Relaxed structures: Pmn21 Cu2ZnSiS4(010) on Pnma MoO3(100)

2 cells of Cu2ZnSiS4(010) on 6 of MoO3(100), with [100] along [010]; the film is strained by +1.2% and −4.0% in the plane and +1.2% along its normal. The learned potential PET-MAD placed the film on the substrate, for up to three pairs of terminations. DFT then relaxed up to 6 Å on each side of the interface, with the rest of the substrate held and the rest of the film rigid, and the same atoms of each slab alone.

The interface (24 Cu, 36 Mo, 108 O, 48 S, 12 Si and 12 Zn atoms), relaxed in r2SCAN+rVV10:
240
Lattice="7.3737 0 0 0 11.7044 0 0 0 53.76" pbc="T T F"
O 0.919 0.112 7.163
O 4.606 0.112 7.163
O 0.919 4.014 7.163
O 4.606 4.014 7.163
O 0.919 7.915 7.163
O 4.606 7.915 7.163
Mo 0.919 0.282 8.82
Mo 4.606 0.282 8.82
Mo 0.919 4.184 8.82
Mo 4.606 4.184 8.82
Mo 0.919 8.085 8.82
Mo 4.606 8.085 8.82
O 0.918 2.015 9.036
O 4.605 2.015 9.036
O 0.918 5.917 9.036
O 4.605 5.917 9.036
O 0.918 9.818 9.036
O 4.605 9.818 9.036
O 2.762 3.886 9.361
O 6.449 3.886 9.361
O 2.762 7.787 9.361
O 6.449 7.787 9.361
O 2.762 11.689 9.361
O 6.449 11.689 9.361
O 0.917 0.001 11.198
O 4.604 0.001 11.198
O 0.917 3.903 11.198
O 4.604 3.903 11.198
O 0.917 7.804 11.198
O 4.604 7.804 11.198
O 2.76 1.88 11.497
O 6.447 1.88 11.497
O 2.76 5.781 11.497
O 6.447 5.781 11.497
O 2.76 9.682 11.497
O 6.447 9.682 11.497
Mo 2.764 3.609 11.725
Mo 6.451 3.609 11.725
Mo 2.764 7.511 11.725
Mo 6.451 7.511 11.725
Mo 2.764 11.412 11.725
Mo 6.451 11.412 11.725
O 2.765 3.767 13.39
O 6.452 3.767 13.39
O 2.765 7.669 13.39
O 6.452 7.669 13.39
O 2.765 11.57 13.39
O 6.452 11.57 13.39
O 0.922 1.817 13.985
O 4.609 1.817 13.985
O 0.922 5.718 13.985
O 4.609 5.718 13.985
O 0.922 9.62 13.985
O 4.609 9.62 13.985
Mo 0.922 1.651 15.651
Mo 4.609 1.651 15.651
Mo 0.922 5.553 15.651
Mo 4.609 5.553 15.651
Mo 0.922 9.454 15.651
Mo 4.609 9.454 15.651
O 0.922 3.819 15.873
O 4.609 3.819 15.873
O 0.922 7.721 15.873
O 4.609 7.721 15.873
O 0.922 11.622 15.873
O 4.609 11.622 15.873
O 2.765 1.95 16.181
O 6.452 1.95 16.181
O 2.765 5.852 16.181
O 6.452 5.852 16.181
O 2.765 9.753 16.181
O 6.452 9.753 16.181
O 0.922 1.951 18.002
O 4.609 1.951 18.002
O 0.922 5.852 18.002
O 4.609 5.852 18.002
O 0.922 9.754 18.002
O 4.609 9.754 18.002
O 2.765 0.082 18.31
O 6.452 0.082 18.31
O 2.765 3.984 18.31
O 6.452 3.984 18.31
O 2.765 7.885 18.31
O 6.452 7.885 18.31
Mo 2.765 2.25 18.532
Mo 6.452 2.25 18.532
Mo 2.765 6.152 18.532
Mo 6.452 6.152 18.532
Mo 2.765 10.053 18.532
Mo 6.452 10.053 18.532
O 2.765 2.085 20.198
O 6.452 2.085 20.198
O 2.765 5.986 20.198
O 6.452 5.986 20.198
O 2.765 9.888 20.198
O 6.452 9.888 20.198
O 0.922 0.134 20.793
O 4.609 0.134 20.793
O 0.922 4.035 20.793
O 4.609 4.035 20.793
O 0.922 7.937 20.793
O 4.609 7.937 20.793
Mo 0.922 0.293 22.457
Mo 4.61 0.293 22.457
Mo 0.919 4.206 22.451
Mo 4.611 4.206 22.451
Mo 0.921 8.109 22.454
Mo 4.61 8.109 22.454
O 0.922 2.023 22.679
O 4.609 2.023 22.679
O 0.921 5.936 22.669
O 4.609 5.936 22.669
O 0.918 9.84 22.685
O 4.612 9.84 22.685
O 2.766 0.008 23.013
O 6.453 0.009 23.013
O 2.765 3.898 22.977
O 6.452 3.901 22.975
O 2.766 7.833 22.978
O 6.453 7.825 22.984
O 0.913 3.887 24.762
O 4.616 3.887 24.761
O 0.916 7.809 24.821
O 4.612 7.81 24.821
O 0.919 11.689 24.856
O 4.611 11.689 24.857
O 2.764 5.79 24.972
O 6.451 5.786 25.04
O 2.765 1.887 25.196
O 6.452 1.883 25.189
O 2.765 9.673 25.214
O 6.452 9.68 25.22
Mo 2.765 3.642 25.281
Mo 6.452 3.636 25.313
Mo 2.764 7.504 25.328
Mo 6.451 7.511 25.351
Mo 2.765 11.423 25.389
Mo 6.452 11.427 25.4
O 2.765 3.976 26.918
O 6.451 3.905 26.967
O 2.765 7.496 27.003
O 6.451 7.55 27.028
O 2.765 11.606 27.055
O 6.453 11.605 27.072
S 1.022 9.176 29.055
S 4.51 9.177 29.056
S 1.015 3.264 29.166
S 4.514 3.263 29.167
Cu 0.904 5.369 29.733
Cu 4.623 5.368 29.734
Cu 0.905 11.254 29.702
Cu 4.618 11.254 29.706
S 2.764 6.455 30.181
Si 2.766 8.608 30.158
S 2.761 0.589 30.262
Si 2.764 2.728 30.262
Zn 6.453 8.684 30.259
Zn 6.452 2.806 30.363
S 6.45 0.476 30.509
S 6.451 6.341 30.492
S 2.764 9.202 32.24
S 2.764 3.379 32.311
Zn 2.762 5.685 32.365
Zn 2.762 11.495 32.417
Si 6.451 5.648 32.525
S 6.454 9.36 32.505
Si 6.451 11.478 32.528
S 6.454 3.527 32.564
Cu 0.963 2.693 33.486
Cu 4.569 2.691 33.478
Cu 0.965 8.557 33.469
Cu 4.567 8.556 33.46
S 0.823 0.457 33.571
S 4.703 0.456 33.567
S 0.829 6.319 33.563
S 4.697 6.319 33.56
S 1.029 3.379 35.671
S 4.512 3.372 35.666
Cu 0.875 5.62 35.737
Cu 4.639 5.612 35.727
S 1.029 9.231 35.671
S 4.512 9.224 35.666
Cu 0.875 11.472 35.737
Cu 4.639 11.464 35.727
S 2.764 0.597 36.674
Si 2.77 2.715 36.729
S 2.764 6.449 36.674
Si 2.77 8.567 36.729
Zn 6.451 2.757 36.843
Zn 6.451 8.609 36.843
S 6.441 0.452 36.922
S 6.441 6.304 36.922
S 2.751 3.379 38.755
Zn 2.764 5.684 38.84
S 2.751 9.231 38.755
Zn 2.764 11.537 38.84
Si 6.457 5.643 38.949
Si 6.457 11.495 38.949
S 6.448 3.524 39.006
S 6.448 9.376 39.006
Cu 4.555 2.691 39.94
Cu 4.555 8.544 39.94
S 0.825 0.448 40.011
S 4.717 0.451 40.009
Cu 0.949 2.689 39.955
S 0.825 6.3 40.011
S 4.717 6.303 40.009
Cu 0.949 8.541 39.955
S 1.005 3.397 42.104
S 4.513 3.398 42.099
S 1.005 9.249 42.104
S 4.513 9.25 42.099
Cu 0.872 5.64 42.211
Cu 4.666 5.64 42.205
Cu 0.872 11.492 42.211
Cu 4.666 11.492 42.205
S 2.767 0.611 43.129
Si 2.761 2.729 43.129
S 2.767 6.463 43.129
Si 2.761 8.581 43.129
Zn 6.445 2.769 43.3
Zn 6.445 8.621 43.3
S 6.452 0.461 43.417
S 6.452 6.314 43.417
S 2.754 3.453 45.133
S 2.754 9.305 45.133
Zn 2.765 5.804 45.362
Zn 2.765 11.656 45.362
S 6.44 3.538 45.49
Si 6.45 5.676 45.484
S 6.44 9.39 45.49
Si 6.45 11.528 45.484
Cu 0.947 2.422 45.839
Cu 4.556 2.425 45.844
Cu 0.947 8.274 45.839
Cu 4.556 8.277 45.844
S 0.808 0.386 46.604
S 4.718 0.391 46.604
S 0.808 6.238 46.604
S 4.718 6.243 46.604

The strained slab of Pmn21 Cu2ZnSiS4(010) alone (24 Cu, 48 S, 12 Si and 12 Zn atoms), relaxed in r2SCAN+rVV10:
96
Lattice="7.3737 0 0 0 11.7044 0 0 0 30.72" pbc="T T F"
S 1.026 3.333 6.602
S 4.51 3.333 6.603
S 1.026 9.185 6.602
S 4.51 9.185 6.603
Cu 0.901 5.389 7.321
Cu 4.625 5.389 7.324
Cu 0.902 11.241 7.322
Cu 4.626 11.241 7.324
S 2.764 0.629 7.721
Si 2.768 2.774 7.714
S 2.764 6.481 7.721
Si 2.768 8.626 7.715
Zn 6.455 2.866 7.833
Zn 6.455 8.718 7.833
S 6.452 0.527 8.041
S 6.452 6.379 8.042
S 2.767 3.393 9.781
S 2.767 9.245 9.781
Zn 2.764 5.696 9.907
Zn 2.764 11.548 9.906
S 6.457 3.548 10.056
Si 6.454 5.669 10.062
S 6.457 9.401 10.056
Si 6.454 11.521 10.062
Cu 0.97 2.727 10.998
Cu 4.569 2.725 10.99
Cu 0.97 8.579 10.998
Cu 4.569 8.577 10.99
S 0.833 0.489 11.094
S 4.698 0.488 11.091
S 0.833 6.341 11.094
S 4.698 6.34 11.091
S 1.032 3.398 13.193
S 4.516 3.391 13.188
Cu 4.643 5.63 13.249
S 1.032 9.25 13.193
S 4.516 9.243 13.188
Cu 4.643 11.483 13.249
Cu 0.878 5.638 13.259
Cu 0.878 11.491 13.259
S 2.767 0.616 14.195
S 2.767 6.468 14.195
Si 2.774 2.734 14.251
Si 2.774 8.586 14.251
S 6.445 0.471 14.444
Zn 6.454 2.776 14.364
S 6.445 6.323 14.444
Zn 6.454 8.628 14.364
S 2.755 3.398 16.277
S 2.755 9.25 16.277
Zn 2.768 5.703 16.362
Zn 2.768 11.555 16.362
S 6.451 3.543 16.528
Si 6.461 5.662 16.47
S 6.451 9.395 16.528
Si 6.461 11.514 16.47
S 0.829 0.467 17.533
S 4.721 0.47 17.53
Cu 0.953 2.708 17.476
Cu 4.559 2.71 17.462
S 0.829 6.319 17.533
S 4.721 6.322 17.53
Cu 0.953 8.56 17.476
Cu 4.559 8.562 17.462
S 1.008 3.416 19.626
S 4.517 3.417 19.62
S 1.008 9.268 19.626
S 4.517 9.269 19.62
Cu 0.876 5.659 19.733
Cu 4.67 5.659 19.726
Cu 0.876 11.511 19.733
Cu 4.67 11.511 19.726
S 2.771 0.629 20.651
Si 2.765 2.748 20.651
S 2.771 6.482 20.651
Si 2.765 8.6 20.651
Zn 6.449 2.788 20.822
Zn 6.449 8.64 20.822
S 6.455 0.48 20.939
S 6.455 6.332 20.939
S 2.758 3.472 22.655
S 2.758 9.324 22.655
Zn 2.769 5.823 22.883
Zn 2.769 11.675 22.883
S 6.444 3.557 23.012
Si 6.453 5.695 23.005
S 6.444 9.409 23.012
Si 6.453 11.547 23.005
Cu 0.951 2.441 23.36
Cu 4.56 2.443 23.366
Cu 0.951 8.293 23.36
Cu 4.56 8.296 23.366
S 0.812 0.405 24.125
S 4.722 0.41 24.126
S 0.812 6.257 24.125
S 4.722 6.262 24.126
